Relaxed surfaces of Zr4AlN2 (P63/mmc)

Miller indices refer to the conventional cell with roughly a = 3.3 Å, c = 23.6 Å. A slab's termination, or an adsorbate's site, needn't be the most stable one. Unless it was free, the lattice is the bulk crystal's, which may come from another functional.

A (10-18) slab (10 Al, 20 N and 40 Zr atoms, net moment 3.9 μB), relaxed in r2SCAN:
70
Lattice="3.2638 0 0 0 33.6415 0 0 0 25.0934" pbc="T T F"
Zr 1.632 11.229 7.657
Zr 0 24.55 7.818
N 1.632 26.069 7.816
Al 1.632 14.184 8.028
Zr 0 27.561 8.154
N 1.632 9.291 8.331
Zr 1.632 3.717 8.37
Zr 1.632 7.194 8.732
Zr 0 16.696 8.679
N 1.632 18.264 8.656
Zr 0 19.757 8.837
N 1.632 1.713 8.935
Al 1.632 29.795 9.117
Zr 1.632 33.233 9.19
Zr 0 9.628 9.769
Zr 1.632 22.549 9.827
Al 0 12.544 9.862
N 0 24.148 9.951
Zr 1.632 25.763 10.146
N 0 7.398 10.215
Zr 0 1.933 10.381
Zr 0 5.185 10.7
N 0 33.319 10.696
Zr 1.632 14.871 10.845
N 0 16.438 10.885
Zr 1.632 18.013 10.997
Al 0 28.088 11.073
Zr 0 31.108 11.2
Zr 1.632 7.697 11.8
Zr 0 20.682 11.91
Al 1.632 10.666 12.038
N 1.632 22.29 12.032
Zr 0 23.877 12.184
N 1.632 5.519 12.311
Zr 1.632 33.535 12.276
Zr 1.632 3.35 12.818
N 1.632 31.366 12.782
Zr 0 13.008 12.91
N 1.632 14.594 13.062
Al 1.632 26.219 13.055
Zr 0 16.203 13.183
Zr 1.632 29.188 13.294
Zr 0 5.777 13.894
Al 0 8.796 14.02
Zr 1.632 18.872 14.097
N 0 20.447 14.208
Zr 1.632 22.014 14.249
N 0 3.566 14.397
Zr 0 31.7 14.393
Zr 0 1.311 14.712
Zr 1.632 11.122 14.947
N 0 29.487 14.878
N 0 12.736 15.142
Al 0 24.341 15.231
Zr 1.632 14.335 15.266
Zr 0 27.257 15.324
Zr 1.632 3.652 15.904
Al 1.632 7.09 15.976
N 1.632 1.531 16.158
Zr 0 17.128 16.256
N 1.632 18.62 16.437
Zr 0 20.189 16.415
Zr 1.632 29.69 16.361
Zr 1.632 33.168 16.724
N 1.632 27.594 16.762
Zr 0 9.324 16.939
Al 1.632 22.701 17.065
N 1.632 10.815 17.277
Zr 0 12.334 17.275
Zr 1.632 25.656 17.437

A (10-17) slab (10 Al, 20 N and 40 Zr atoms, net moment 5.8 μB), relaxed in r2SCAN with the first 27 atoms held:
70
Lattice="3.2638 0 0 1.6319 31.8106 0 0 0 25.6974" pbc="T T F"
N 3.264 15.336 10.876
Zr 1.632 22.89 10.86
N 3.264 24.468 10.911
Zr 1.632 26.054 10.967
Zr 3.264 9.856 11.336
Zr 3.264 13.164 11.558
Zr 3.264 28.776 11.927
Zr 1.632 0.13 12.033
N 3.264 7.684 12.018
N 1.632 30.362 11.983
Zr 1.632 15.742 12.402
Al 1.632 18.73 12.369
Al 3.264 2.532 12.738
Zr 3.264 5.52 12.705
N 1.632 13.578 13.09
Zr 3.264 21.132 13.074
N 1.632 22.71 13.124
Zr 3.264 24.296 13.181
Zr 1.632 8.098 13.55
Zr 1.632 11.406 13.771
Zr 1.632 27.018 14.14
N 1.632 5.926 14.231
N 3.264 28.604 14.196
Zr 1.632 30.183 14.247
Zr 3.264 13.984 14.616
Al 3.264 16.972 14.582
Zr 1.632 3.762 14.918
N 3.264 1.979 7.506
Zr 1.632 0.46 7.617
Zr 1.632 3.49 7.716
N 3.264 10.939 7.783
Zr 1.632 18.999 7.997
Al 1.632 22.036 8.12
Zr 3.264 9.002 8.339
Al 3.264 5.768 8.544
N 1.632 26.225 8.626
Zr 3.264 24.651 8.69
N 1.632 17.108 8.813
Zr 3.264 27.724 8.787
Zr 1.632 11.608 8.875
Zr 1.632 15.054 9.418
Zr 1.632 30.477 9.749
N 1.632 0.259 9.786
N 1.632 9.463 9.751
Zr 3.264 1.866 9.853
Al 3.264 20.482 10.076
Zr 3.264 17.543 10.224
Zr 1.632 7.248 10.501
Al 1.632 4.256 10.573
Al 1.632 0.791 14.998
N 3.264 11.821 15.332
Zr 1.632 19.373 15.26
N 3.264 20.981 15.318
Zr 1.632 22.579 15.356
Zr 3.264 6.376 15.773
Zr 3.264 9.616 15.911
Zr 3.264 25.328 16.312
Zr 3.264 28.393 16.414
N 3.264 4.208 16.451
N 1.632 26.822 16.476
Al 1.632 15.432 16.634
Zr 1.632 12.064 16.813
Al 1.632 30.946 17.01
Zr 3.264 2.094 17.177
N 1.632 9.98 17.324
Zr 3.264 17.749 17.413
Zr 3.264 20.781 17.488
N 1.632 19.258 17.609
Zr 1.632 4.673 17.889
Zr 1.632 8.002 18.018

A (10-17) slab (10 Al, 20 N and 40 Zr atoms, net moment 7.1 μB), relaxed in r2SCAN:
70
Lattice="3.2638 0 0 1.6319 31.8106 0 0 0 25.8449" pbc="T T F"
Zr 3.264 9.705 7.556
N 1.632 26.797 7.897
Zr 3.264 25.283 7.986
N 3.264 3.8 8.145
Zr 3.264 28.306 8.136
Zr 1.632 12.226 8.26
Al 1.632 15.14 8.513
Zr 3.264 1.878 8.737
N 1.632 10.109 8.981
N 1.632 19.211 9.021
Zr 3.264 17.646 9.098
Al 1.632 30.53 9.05
Zr 1.632 4.487 9.225
Zr 3.264 20.703 9.16
Zr 1.632 7.928 9.651
N 1.632 2.366 10.146
Zr 1.632 23.457 10.103
N 3.264 25.049 10.145
Zr 1.632 26.662 10.245
Zr 3.264 10.51 10.485
Al 3.264 13.486 10.477
Zr 1.632 0.207 10.997
Al 3.264 29.027 11.039
N 3.264 8.294 11.155
Zr 1.632 15.875 11.308
N 3.264 17.448 11.306
Zr 1.632 19.037 11.368
Zr 3.264 2.812 11.71
Zr 3.264 6.078 11.791
Zr 3.264 21.697 12.251
N 1.632 23.316 12.313
Zr 3.264 24.914 12.391
N 3.264 0.696 12.509
Zr 1.632 8.692 12.669
Al 1.632 11.692 12.71
Al 1.632 27.316 13.135
Zr 1.632 30.316 13.176
N 1.632 6.501 13.336
Zr 3.264 14.094 13.454
N 1.632 15.692 13.532
Zr 3.264 17.311 13.594
Zr 1.632 1.12 14.054
Zr 1.632 4.385 14.135
Zr 1.632 19.971 14.477
N 3.264 21.56 14.538
Zr 1.632 23.133 14.537
N 3.264 30.714 14.69
Zr 3.264 6.99 14.848
Al 3.264 9.981 14.806
Al 3.264 25.522 15.368
Zr 3.264 28.498 15.36
Zr 1.632 12.345 15.6
N 3.264 4.831 15.698
N 3.264 13.959 15.7
Zr 1.632 15.551 15.742
Zr 1.632 31.079 16.194
Zr 3.264 2.711 16.62
Zr 3.264 18.305 16.685
Zr 3.264 21.362 16.747
Al 1.632 8.478 16.795
N 1.632 19.796 16.824
N 1.632 28.899 16.864
Zr 1.632 5.319 17.108
Al 1.632 23.867 17.332
Zr 1.632 26.782 17.585
N 1.632 3.398 17.7
Zr 3.264 10.702 17.709
N 1.632 12.211 17.948
Zr 3.264 13.725 17.859
Zr 3.264 29.303 18.288
